Relaxed structures: amorphous SiO2/HfO2 with an oxide layer of 50% B and 50% Ta

Each slab has the added oxide between SiO2 below and HfO2 above. Learned potentials melted, quenched and relaxed it. DFT then relaxed only its middle, for up to 12 steps.

A slab (B4Hf24O112Si24Ta4), relaxed in r2SCAN:
168
Lattice="10.5 0 0 0 10.5 0 0 0 29" pbc="T T F"
O 1.109 0.936 5.141
O 3.78 10.468 5.063
O 6.567 9.819 5.321
O 9.047 0.356 5.352
O 8.426 7.992 5.48
Si 2.573 0.771 5.822
Si 8.095 9.594 5.853
Si 10.237 1.318 5.976
O 10.096 2.97 5.987
O 6.473 6.124 5.978
Si 5.128 10.182 5.987
O 3.135 2.263 6.161
O 8.878 5.301 6.225
Si 7.968 6.648 6.335
O 5.051 3.951 6.506
O 5.435 1.147 6.668
Si 9.962 4.317 6.949
O 4.681 8.892 6.872
Si 4.541 2.48 6.957
Si 5.628 5.337 7.129
O 0.673 5.413 7.228
O 2.347 10.496 7.258
O 10.433 0.871 7.531
O 8.275 9.634 7.466
O 2.32 7.533 7.647
O 4.578 6.407 7.737
O 7.896 7.128 7.904
Si 3.906 7.888 7.885
Si 0.96 6.769 8.122
O 10.276 7.886 8.11
O 6.603 4.826 8.327
Si 1.273 0.52 8.362
O 9.624 3.639 8.395
Si 8.754 8.41 8.418
O 4.354 2.448 8.563
O 1.861 1.835 9.117
O 4.085 8.536 9.345
Si 3.143 2.689 9.592
O 2.735 4.247 9.632
O 0.949 10 9.584
O 1.13 6.311 9.673
Si 6.715 5.026 9.937
O 8.432 8.791 9.908
Si 9.265 3.492 9.965
O 8.547 2.056 10.242
O 8.231 4.668 10.365
Si 2.241 5.494 10.526
O 6.436 6.516 10.492
O 5.67 4.059 10.693
O 3.487 6.462 10.854
Si 3.777 8.054 10.858
O 3.779 2.25 11.016
O 0.032 3.637 10.952
Si 1.112 9.645 11.163
O 2.47 8.819 11.398
Si 8.708 8.998 11.473
Si 5.167 2.852 11.624
Si 7.923 1.521 11.654
O 6.319 1.719 11.681
O 10.308 8.819 11.686
O 5.097 8.352 11.754
Si 6.316 7.281 11.913
O 8.258 10.474 11.875
O 1.638 5.014 11.951
O 1.227 0.494 12.076
B 0.61 4.129 12.1
O 7.752 7.961 12.266
O 8.635 2.319 12.859
O 4.819 3.396 13.113
O 5.929 6.279 13.117
O 0.268 3.748 13.363
Si 1.752 0.652 13.592
O 3.01 1.628 13.731
O 2.062 9.677 14.205
Si 4.207 2.532 14.343
B 5.304 6.317 14.326
O 0.584 1.332 14.544
Ta 9.538 2.769 14.474
O 3.975 6.513 14.489
O 8.466 4.337 14.82
O 5.381 1.545 14.871
O 8.211 1.522 15.279
O 6.081 6.196 15.463
B 2.574 9.391 15.454
O 3.706 3.44 15.574
B 3.419 6.873 15.712
O 2.891 8.12 15.79
Ta 7.523 5.209 16.146
Ta 6.649 1.577 16.28
O 10.25 2.935 16.399
O 6.299 3.518 16.445
O 2.716 10.43 16.351
O 8.696 6.616 16.489
Hf 1.088 1.313 16.611
O 3.496 6.092 16.842
O 6.006 10.431 16.854
O 10.207 10.451 16.9
Hf 4.247 3.611 17.485
O 2.627 2.18 17.677
O 8.03 4.683 17.965
O 8.162 1.594 18.057
O 5.298 1.919 18.129
O 0.591 8.259 18.103
Hf 4.466 10.253 18.216
O 0.151 5.154 18.268
O 5.412 5.169 18.301
Hf 9.593 6.989 18.277
O 5.698 8.455 18.274
O 3.265 8.67 18.343
O 8.522 8.826 18.315
Hf 9.579 3.384 18.488
O 0.307 1.652 18.607
Hf 4.362 6.96 18.566
Ta 9.427 10.48 18.631
O 2.958 3.934 19.31
O 2.738 0.22 19.574
Hf 1.705 8.682 19.648
Hf 6.773 1.74 19.743
Hf 2.02 2.061 19.665
O 8.056 6.774 19.662
Hf 6.85 5.032 19.755
Hf 1.497 5.289 19.803
O 2.821 6.801 19.848
Hf 7.018 8.601 19.754
O 7.982 0.02 20.024
O 8.168 3.328 19.988
O 5.481 10.437 20.038
O 0.129 10.104 20.099
O 0.427 3.482 20.203
O 0.267 6.944 20.233
O 5.628 3.39 20.286
O 5.599 6.874 20.26
O 1.465 1.661 21.853
O 6.718 1.662 21.858
O 1.468 5.157 21.851
O 6.717 5.163 21.859
O 1.467 8.659 21.853
O 6.72 8.658 21.857
O 9.438 1.662 22.046
O 9.44 5.165 22.046
O 9.442 8.662 22.047
O 4.192 1.664 22.055
O 4.19 5.165 22.053
O 4.19 8.666 22.055
Hf 0.055 3.413 22.332
Hf 5.306 3.416 22.343
Hf 0.056 6.913 22.334
Hf 5.304 6.916 22.345
Hf 0.055 10.414 22.334
Hf 5.306 10.414 22.346
Hf 2.719 1.663 23.439
Hf 7.972 1.661 23.441
Hf 2.718 5.161 23.439
Hf 7.973 5.163 23.44
Hf 2.717 8.662 23.44
Hf 7.974 8.66 23.441
O 1.425 3.414 23.807
O 6.679 3.416 23.816
O 1.425 6.913 23.808
O 6.678 6.918 23.815
O 1.426 10.413 23.808
O 6.68 10.412 23.815
O 3.867 3.413 23.867
O 9.119 3.413 23.859
O 3.864 6.913 23.868
O 9.121 6.911 23.863
O 3.866 10.414 23.87
O 9.121 10.412 23.862

A slab (B4Hf24O112Si24Ta4), relaxed in r2SCAN:
168
Lattice="10.5 0 0 0 10.5 0 0 0 29" pbc="T T F"
O 0.8 4.905 5.11
O 2.121 7.28 5.094
O 3.674 9.359 5.399
O 4.831 1.484 5.504
O 0.813 2.128 5.455
O 10.127 7.461 5.465
O 3.021 3.514 5.571
Si 0.868 6.426 5.678
O 6.137 9.443 5.734
Si 1.425 3.586 5.859
O 0.05 10.174 5.868
Si 4.831 10.38 5.978
Si 3.241 7.932 6.066
O 5.405 4.219 6.244
Si 4.372 2.923 6.259
O 4.287 6.705 6.25
Si 9.913 8.779 6.419
O 6.742 6.724 6.487
Si 0.687 0.964 6.605
O 8.355 8.876 6.649
Si 6.857 8.357 6.731
Si 5.452 5.758 6.857
O 2.126 0.716 7.348
O 1.055 6.288 7.296
O 1.073 3.748 7.434
O 2.691 8.242 7.583
O 4.603 10.493 7.57
O 10.264 1.556 7.829
O 4.023 2.496 7.802
O 0.096 8.623 7.881
Si 3.498 0.993 8.2
Si 1.317 7.613 8.186
O 6.269 8.581 8.216
O 5.309 5.519 8.464
Si 0.381 2.865 8.588
O 6.584 0.515 9.238
O 6.135 3.264 9.358
O 9.81 3.622 9.518
Si 6.387 9.426 9.559
O 1.603 2.708 9.718
O 1.401 7.23 9.737
O 3.378 0.664 9.78
Si 5.261 4.588 9.752
Si 6.613 1.89 10.064
O 3.737 4.25 10.189
O 7.704 8.81 10.268
O 4.974 9.252 10.339
O 8.12 2.05 10.539
Si 9.078 3.28 10.928
Si 2.474 3.481 10.861
O 5.958 5.47 10.911
Si 3.659 9.987 10.898
O 2.264 9.213 11.133
Si 1.233 7.945 11.185
O 5.632 1.76 11.322
O 8.384 4.661 11.33
O 10.147 8.265 11.384
Si 8.518 8.433 11.616
O 1.569 4.492 11.772
O 3.09 2.448 11.946
Si 7.198 5.569 11.928
O 9.841 2.673 12.249
O 7.867 7.022 12.184
O 4.043 0.139 12.435
Si 4.465 1.765 12.401
O 1.788 6.986 12.368
O 4.862 7.945 12.479
O 8.245 9.621 12.632
Si 1.526 5.522 13.021
B 9.036 2.093 13.217
O 7.695 2.497 13.278
O 6.643 4.901 13.313
O 5.093 2.584 13.649
O 0.04 5.725 13.725
Si 6.513 3.388 13.902
Ta 4.737 8.842 13.944
O 9.41 1.134 14.076
O 2.494 5.122 14.265
O 6.186 10.012 14.311
Hf 8.196 10.11 14.536
O 9.479 8.48 14.638
O 2.886 8.828 14.577
O 5.471 7.365 15.037
Ta 10.045 6.851 15.159
O 6.666 3.545 15.491
B 2.584 4.753 15.606
O 8.462 6.109 15.942
O 1.63 3.856 16.124
O 1.021 7.293 16.146
Ta 6.75 6.947 16.283
O 7.836 0.699 16.418
O 3.558 5.246 16.411
Ta 2.277 9.037 16.37
O 7.471 8.616 16.468
O 3.785 10.152 16.718
O 0.869 10.129 16.758
Hf 7.206 2.549 17.064
B 1.759 3.16 17.31
O 5.839 6.358 17.78
O 8.71 3.38 17.866
O 0.814 2.466 18.007
O 2.984 3.175 18.002
O 5.749 3.63 18.144
O 2.722 8.257 18.084
Hf 7.649 10.001 18.083
Hf 4.188 4.945 18.298
O 9.421 8.909 18.29
O 5.878 8.972 18.437
O 6.254 1.087 18.49
Hf 4.276 10.265 18.691
Hf 0.366 10.461 18.782
O 2.347 0.387 18.875
O 8.978 0.876 18.939
O 2.207 5.531 18.97
Hf 9.482 2.716 19.594
B 1.072 5.284 19.658
O 7.746 6.552 19.688
Hf 2.366 2.206 19.792
O 4.301 6.469 19.807
Hf 6.028 7.542 19.829
Hf 5.776 2.595 19.884
Hf 2.502 7.508 19.875
Hf 9.286 7.735 19.905
O 0.422 6.444 19.974
O 4.235 1.275 20.072
O 4.147 3.821 20.248
O 0.704 4.053 20.167
O 0.703 9.009 20.236
O 0.541 1.423 20.27
O 7.656 3.363 20.332
O 4.048 8.968 20.309
O 7.665 9.076 20.296
O 2.396 2.624 21.941
O 5.893 2.626 21.943
O 9.395 2.621 21.945
O 2.396 7.872 21.957
O 5.894 7.874 21.957
O 9.395 7.87 21.955
O 9.398 5.149 22.142
O 2.395 5.151 22.142
O 5.901 5.151 22.146
O 2.396 10.399 22.144
O 5.899 10.399 22.146
O 9.396 10.393 22.149
Hf 0.646 4.036 22.427
Hf 4.147 4.039 22.427
Hf 7.648 4.036 22.43
Hf 0.647 9.284 22.44
Hf 4.146 9.286 22.44
Hf 7.645 9.284 22.442
Hf 2.397 1.375 23.526
Hf 5.897 1.374 23.527
Hf 9.397 1.37 23.529
Hf 2.397 6.617 23.536
Hf 5.898 6.62 23.538
Hf 9.398 6.617 23.536
O 0.649 2.665 23.898
O 4.143 2.667 23.898
O 7.642 2.663 23.899
O 0.647 7.912 23.912
O 4.145 7.912 23.912
O 7.642 7.911 23.913
O 0.647 0.226 23.959
O 4.147 0.228 23.957
O 7.647 0.225 23.962
O 0.646 5.471 23.958
O 4.146 5.472 23.956
O 7.652 5.47 23.96

A slab (B4Hf24O112Si24Ta4), relaxed in r2SCAN:
168
Lattice="10.5 0 0 0 10.5 0 0 0 29" pbc="T T F"
O 8.537 1.519 5.147
O 7.318 6.586 5.249
O 7.627 9.33 5.183
O 8.149 4.062 5.422
O 9.685 7.836 5.379
O 0.241 3.421 5.49
O 1.026 5.926 5.653
Si 9.214 2.897 5.806
O 5.529 4.662 5.794
Si 8.112 7.9 5.813
Si 7.677 0.293 5.878
O 2.837 4.144 6.041
Si 7.079 5.138 5.983
Si 0.442 7.311 6.232
O 6.146 0.677 6.311
Si 1.261 4.443 6.291
O 1.574 8.473 6.497
Si 4.309 4.074 6.719
O 4.557 2.524 7.032
O 8.451 0.153 7.295
O 9.367 2.627 7.404
O 7.882 7.853 7.434
Si 5.653 1.527 7.63
O 7.405 5.312 7.575
O 10.353 6.924 7.682
O 3.285 7.091 7.795
O 0.984 4.418 7.91
Si 2.449 8.462 7.881
Si 8.473 1.536 8.164
O 7.002 2.208 8.234
O 4.376 4.827 8.154
O 3.362 9.729 8.229
Si 7.291 6.694 8.423
O 5.745 7.101 8.572
Si 4.351 6.326 8.73
O 5.164 0.744 8.948
O 1.418 8.468 9.123
Si 0.146 7.493 9.198
Si 0.664 4.632 9.479
Si 3.894 10.467 9.545
O 9.083 1.299 9.618
O 8.006 6.193 9.807
O 9.665 4.075 9.856
O 0.572 6.168 10.004
O 9.524 8.357 9.97
O 3.819 6.089 10.239
O 2.945 1.053 10.297
O 1.972 4.069 10.298
O 6.944 3.881 10.505
Si 8.315 4.749 10.536
O 4.189 9.251 10.572
O 4.607 3.586 10.763
Si 3.401 4.654 10.893
Si 9.479 1.161 11.165
B 5.886 3.298 11.169
O 0.569 1.012 11.314
Si 9.155 8.75 11.498
Si 2.117 1.062 11.709
O 8.825 10.299 11.677
O 7.757 8.059 11.917
O 8.905 2.329 12.1
O 8.682 4.904 12.122
O 6.085 2.421 12.204
Si 4.045 9.431 12.184
O 3.182 4.927 12.479
O 10.366 8.329 12.508
O 2.64 10.219 12.487
O 5.277 10.415 12.515
O 2.323 2.372 12.654
O 4.074 7.961 12.86
Si 9.014 3.607 13.076
O 6.017 6.553 13.099
Si 5.802 1.237 13.275
Si 7.349 7.465 13.354
O 0.048 3.643 13.593
Ta 1.9 4.026 13.565
B 4.859 7.122 13.603
O 1.165 5.97 13.729
O 8.736 6.907 13.984
O 7.076 0.789 14.141
Ta 0.091 7.36 14.153
O 4.618 1.69 14.343
O 8.068 3.49 14.364
O 6.758 8.504 14.481
O 4.535 6.883 14.929
O 4.074 9.579 14.995
O 1.266 8.627 15.132
O 2.559 3.893 15.259
O 1.967 0.886 15.474
B 7.427 4.005 15.469
O 7.139 5.326 15.524
Hf 7.375 10.06 15.646
O 9.412 10.341 15.621
Ta 3.851 0.758 15.796
O 10.182 6.748 16.043
Hf 3.152 8.094 15.988
Hf 6.232 6.817 16.382
Ta 0.605 10.302 16.415
O 7.077 3.167 16.503
O 2.027 6.243 16.633
O 5.776 0.436 16.667
O 7.741 8.235 16.715
B 0.665 6.237 16.84
O 4.105 2.347 17.132
Hf 3.201 4.219 17.184
O 4.954 5.266 17.199
O 2.8 9.7 17.224
O 4.696 7.965 17.39
O 0.404 1.109 17.683
O 0.059 8.855 17.713
Hf 6.091 2.274 17.913
O 0.096 5.755 18
Hf 8.915 7.366 18.13
O 7.148 6.261 18.249
O 1.83 3.429 18.415
O 7.516 1.157 18.688
O 3.26 5.275 19.09
Hf 3.978 8.995 19.065
Hf 5.362 5.582 19.18
O 8.103 8.758 19.246
O 5.592 3.599 19.437
O 2.402 7.879 19.378
Hf 1.051 1.797 19.473
O 2.289 0.142 19.611
Hf 1.27 5.251 19.583
Hf 0.855 9.067 19.598
O 5.33 10.4 19.855
O 10.326 7.232 19.998
O 4.983 7.396 20.031
Hf 7.382 10.296 20.041
O 10.156 0.286 20.094
O 0.107 3.683 20.115
O 1.139 1.981 21.685
O 6.386 1.986 21.665
O 1.137 5.485 21.688
O 6.384 5.49 21.667
O 1.138 8.988 21.687
O 6.383 8.996 21.663
O 3.857 1.988 21.869
O 9.111 1.983 21.873
O 3.854 5.489 21.865
O 9.111 5.486 21.875
O 3.855 8.989 21.867
O 9.111 8.985 21.871
Hf 4.974 0.239 22.148
Hf 4.973 3.739 22.148
Hf 4.972 7.241 22.146
Hf 10.229 0.234 22.168
Hf 10.226 3.734 22.17
Hf 10.227 7.237 22.17
Hf 2.393 1.985 23.267
Hf 7.634 1.984 23.254
Hf 2.393 5.487 23.268
Hf 7.634 5.487 23.254
Hf 2.393 8.987 23.268
Hf 7.634 8.988 23.252
O 1.098 0.238 23.645
O 6.342 0.243 23.624
O 1.096 3.736 23.644
O 6.341 3.741 23.621
O 1.097 7.238 23.645
O 6.342 7.246 23.617
O 3.542 0.236 23.685
O 8.784 0.233 23.686
O 3.54 3.738 23.683
O 8.78 3.734 23.685
O 3.542 7.237 23.684
O 8.781 7.237 23.687

A slab (B4Hf24O112Si24Ta4), relaxed in r2SCAN:
168
Lattice="10.5 0 0 0 10.5 0 0 0 29" pbc="T T F"
O 0.289 7.352 5.172
O 8.168 8.371 5.171
O 7.539 0.433 5.331
O 5.524 9.154 5.302
O 8.546 5.795 5.38
O 2.95 8.216 5.377
O 7.878 3.098 5.706
Si 9.219 7.242 5.705
Si 7.068 9.426 5.772
O 3.415 0.221 6.033
Si 4.06 9.236 6.032
O 9.895 1.526 6.099
O 10.325 4.081 6.077
Si 1.636 7.568 6.099
Si 8.265 1.59 6.208
O 1.94 2.366 6.226
Si 8.732 4.411 6.199
Si 0.412 2.685 6.642
O 2.099 6.208 6.872
Si 2.875 1.327 7.077
O 9.375 7.399 7.323
O 1.203 8.597 7.288
O 7.112 9.356 7.404
O 4.313 8.902 7.583
O 4.19 2.051 7.722
O 8.316 4.594 7.743
O 7.849 1.303 7.786
O 6.378 6.739 7.939
O 9.588 9.929 8.036
Si 10.303 8.498 8.086
O 1.874 0.763 8.267
O 0.317 2.795 8.271
O 5.764 4.244 8.272
O 3.12 4.274 8.297
Si 2.657 5.803 8.346
Si 6.973 5.26 8.416
Si 8.041 10.284 8.372
Si 5.113 7.719 8.45
Si 4.426 3.384 8.625
O 3.954 6.67 8.802
Si 0.968 1.732 9.31
O 1.481 5.857 9.406
O 0.063 8.023 9.621
O 5.581 8.418 9.826
O 7.659 10.389 9.931
O 7.384 5.215 9.964
O 0.13 0.617 10.136
O 4.472 3.052 10.192
Si 0.627 6.719 10.429
O 1.429 2.757 10.508
O 9.881 5.791 10.88
O 7.899 7.53 10.862
Si 8.312 5.968 11.031
Si 6.377 8.031 11.168
Si 7.702 10.453 11.558
Si 0.195 0.147 11.693
O 1.545 6.99 11.728
Si 4.345 3.11 11.784
O 5.599 6.833 11.94
O 1.183 9.437 11.997
O 6.604 9.353 12.065
O 9.203 10.152 12.064
Si 1.391 2.832 12.163
O 7.27 1.309 12.326
O 4.71 1.624 12.279
O 2.89 3.419 12.403
O 5.359 4.21 12.415
O 7.777 5.386 12.445
O 0.814 1.362 12.546
Si 6.187 5.537 12.731
Si 1.387 8.118 12.891
O 0.521 3.735 13.205
B 4.512 1.156 13.539
B 7.103 1.279 13.697
O 0.107 7.789 13.797
O 2.705 8.369 13.779
O 3.301 1.043 14.078
O 5.778 0.871 14.219
O 6.142 5.911 14.301
O 8.076 1.545 14.547
B 9.917 7.001 14.685
O 10.284 5.697 14.881
B 3.401 8.364 14.948
Ta 0.202 3.862 15.133
O 8.858 7.518 15.348
O 0.853 1.917 15.387
O 3.747 7.147 15.466
O 3.87 9.546 15.508
Ta 2.26 0.702 15.801
Ta 5.423 6.408 15.906
O 1.258 9.67 15.996
O 9.048 3.538 16.126
O 5.999 8.301 16.11
Ta 5.549 10.429 16.212
O 7.59 10.128 16.322
O 4.167 1.412 16.427
O 1.458 4.183 16.422
O 4.789 4.685 16.356
Hf 8.486 1.491 16.565
O 6.54 1.886 16.86
Hf 7.994 8.211 16.966
O 7.005 6.217 17.208
Hf 4.989 3.119 17.498
O 9.792 0.446 17.798
O 2.118 0.745 17.756
Hf 8.225 4.486 17.972
O 9.783 8.089 17.961
O 5.473 10.191 17.977
O 10.045 5.296 18.14
Hf 0.982 9.398 18.146
O 2.746 5.905 18.189
O 2.764 8.664 18.22
Hf 1.543 4.402 18.448
O 8.585 2.624 18.501
O 6.268 4.223 18.59
O 3.352 3.079 18.681
O 7.277 8.127 18.979
O 0.862 2.673 19.46
Hf 2.628 1.413 19.599
Hf 9.702 1.364 19.599
Hf 6.136 6.333 19.584
Hf 9.98 6.778 19.598
Hf 2.927 7.232 19.607
O 4.895 8.001 19.735
Hf 6.117 9.666 19.723
O 0.981 8.045 19.835
O 8.094 5.606 19.913
O 0.935 0.168 20.011
O 7.95 0.165 20.105
O 4.345 0.31 20.143
O 0.995 5.495 20.144
O 4.431 5.577 20.171
O 2.703 6.75 21.749
O 2.71 1.502 21.754
O 6.207 1.499 21.753
O 9.71 1.497 21.753
O 6.209 6.748 21.751
O 9.712 6.747 21.751
O 2.708 4.224 21.944
O 6.21 4.222 21.944
O 9.709 4.219 21.94
O 2.71 9.476 21.945
O 6.209 9.472 21.943
O 9.709 9.472 21.942
Hf 0.96 0.092 22.236
Hf 4.46 0.093 22.237
Hf 7.96 0.09 22.235
Hf 0.958 5.341 22.233
Hf 4.459 5.34 22.232
Hf 7.961 5.339 22.233
Hf 2.708 2.756 23.337
Hf 6.209 2.754 23.336
Hf 9.709 2.755 23.335
Hf 2.708 8.004 23.333
Hf 6.208 8.005 23.332
Hf 9.709 8.004 23.334
O 0.959 1.464 23.708
O 4.46 1.465 23.709
O 7.959 1.463 23.705
O 0.958 6.713 23.706
O 4.455 6.714 23.7
O 7.961 6.713 23.703
O 0.957 3.906 23.762
O 4.458 3.906 23.762
O 7.96 3.905 23.763
O 0.958 9.155 23.763
O 4.459 9.155 23.762
O 7.958 9.154 23.762

A slab (B4Hf24O112Si24Ta4), relaxed in r2SCAN:
168
Lattice="10.5 0 0 0 10.5 0 0 0 29" pbc="T T F"
O 8.62 4.161 5.092
O 0.747 5.16 5.25
O 5.714 4.137 5.284
O 2.702 7.331 5.377
O 5.277 7.773 5.564
O 3.892 2.138 5.712
O 7.341 6.293 5.701
Si 7.195 4.681 5.762
Si 10.064 4.243 5.911
O 3.81 9.864 5.889
O 3.202 4.806 6
Si 2.022 5.938 5.966
Si 4.367 3.67 6.134
Si 3.845 8.242 6.131
O 0.061 2.708 6.261
O 7.486 8.92 6.35
Si 6.628 7.547 6.417
O 9.301 0.423 6.53
Si 3.911 0.792 6.67
Si 8.727 9.537 7.181
O 7.202 4.192 7.3
O 1.394 6.51 7.349
O 9.757 8.275 7.263
Si 9.943 1.676 7.385
O 9.688 4.899 7.363
O 2.667 0.768 7.68
O 5.21 1.019 7.666
O 4.679 3.568 7.724
O 3.847 7.892 7.735
O 6.277 7.185 7.984
Si 0.535 7.675 8.07
Si 8.517 4.153 8.22
O 8.979 2.593 8.336
O 1.433 8.998 8.313
O 0.371 0.977 8.516
O 8.257 10.079 8.631
Si 1.675 0.043 8.717
Si 5.148 2.332 8.652
Si 4.896 7.31 8.842
O 8.2 4.971 9.513
O 4.089 6.067 9.518
O 0.014 7.118 9.518
O 3.806 2.275 9.639
O 6.337 2.666 9.658
O 2.419 0.154 10.15
O 5.526 8.113 10.136
Si 8.509 10.197 10.268
Si 2.702 1.698 10.653
O 7.784 1.008 10.828
O 1.773 5.684 10.835
O 10.024 10.433 10.835
O 1.137 2.109 10.931
Si 3.223 6.387 10.861
Si 0.342 6.471 10.971
O 2.995 8.069 10.95
O 7.911 8.856 10.965
Si 6.921 2.307 11.143
Si 8.177 5.095 11.103
Si 6.679 7.864 11.297
O 7.202 6.337 11.426
O 9.708 5.436 11.504
O 7.649 3.667 11.677
Si 0.307 0.99 11.823
O 3.303 1.973 12.105
O 0.474 7.62 12.106
O 4.069 6.304 12.225
O 5.879 1.815 12.268
Ta 3.937 8.304 12.564
O 9.784 1.913 12.736
O 5.881 8.196 12.671
O 1.174 0.146 12.915
Si 4.492 1.312 12.928
O 4.23 10.206 12.9
Si 0.892 7.688 13.666
O 2.521 7.958 13.79
B 10.067 2.258 14.025
O 4.369 1.978 14.395
O 0.42 6.311 14.386
O 0.179 8.865 14.505
O 0.745 1.992 14.651
O 7.838 10.486 14.731
O 9.011 2.662 14.833
O 8.653 6.925 14.84
Ta 0.961 0.057 14.913
B 9.79 6.201 15.153
B 7.543 7.119 15.62
O 6.912 8.351 15.607
B 7.098 9.681 15.558
Ta 7.973 1.552 15.922
O 6.491 2.678 15.942
O 2.433 10.135 15.914
Ta 4.491 2.782 16.096
O 10.113 0.272 16.315
O 3.415 4.281 16.328
O 9.824 5.43 16.258
O 7.047 6.165 16.458
O 6.528 0 16.56
O 3.709 1.467 17.017
O 8.482 1.579 17.75
Hf 3.004 10.175 17.928
O 5.197 3.531 17.984
O 1.458 6.25 18.021
O 1.208 3.694 18.085
Hf 10.215 5.071 18.098
Hf 6.511 5.193 18.067
O 4.66 6.108 18.15
O 4.732 8.905 18.064
O 1.193 9.001 18.063
O 8.315 4.216 18.223
Hf 2.975 4.985 18.242
O 8.275 9.363 18.335
Hf 10.13 10.409 18.348
Hf 6.264 10.237 18.573
O 1.574 0.896 18.679
O 4.452 0.671 19.175
O 9.829 6.657 19.323
O 6.779 6.641 19.422
Hf 8.317 2.682 19.579
Hf 4.667 7.574 19.614
Hf 1.321 7.681 19.577
O 6.751 1.363 19.693
Hf 1.145 2.525 19.692
Hf 4.99 2.5 19.708
Hf 8.331 7.922 19.722
O 9.91 1.369 19.788
O 3.097 3.544 19.935
O 2.992 6.423 19.949
O 2.998 8.979 20.009
O 6.551 3.879 20.143
O 10.08 3.894 20.11
O 10.126 9.083 20.147
O 6.451 9.017 20.173
O 1.302 2.654 21.774
O 4.8 2.659 21.771
O 8.309 2.654 21.773
O 1.305 7.903 21.781
O 4.804 7.907 21.779
O 8.313 7.902 21.782
O 1.303 5.181 21.974
O 4.805 5.185 21.967
O 8.305 5.182 21.971
O 1.3 10.431 21.977
O 4.802 10.433 21.971
O 8.305 10.429 21.976
Hf 3.054 4.071 22.255
Hf 6.553 4.072 22.254
Hf 10.054 4.069 22.259
Hf 3.051 9.319 22.264
Hf 6.552 9.32 22.263
Hf 10.054 9.317 22.268
Hf 1.301 1.408 23.362
Hf 4.801 1.409 23.356
Hf 8.303 1.406 23.36
Hf 1.304 6.654 23.366
Hf 4.806 6.655 23.361
Hf 8.307 6.653 23.365
O 3.051 2.704 23.73
O 6.55 2.702 23.726
O 10.052 2.702 23.735
O 10.057 7.949 23.744
O 3.053 7.951 23.738
O 6.555 7.951 23.735
O 3.052 0.263 23.786
O 6.55 0.262 23.784
O 10.051 0.261 23.79
O 3.058 5.508 23.783
O 6.554 5.509 23.782
O 10.053 5.507 23.787
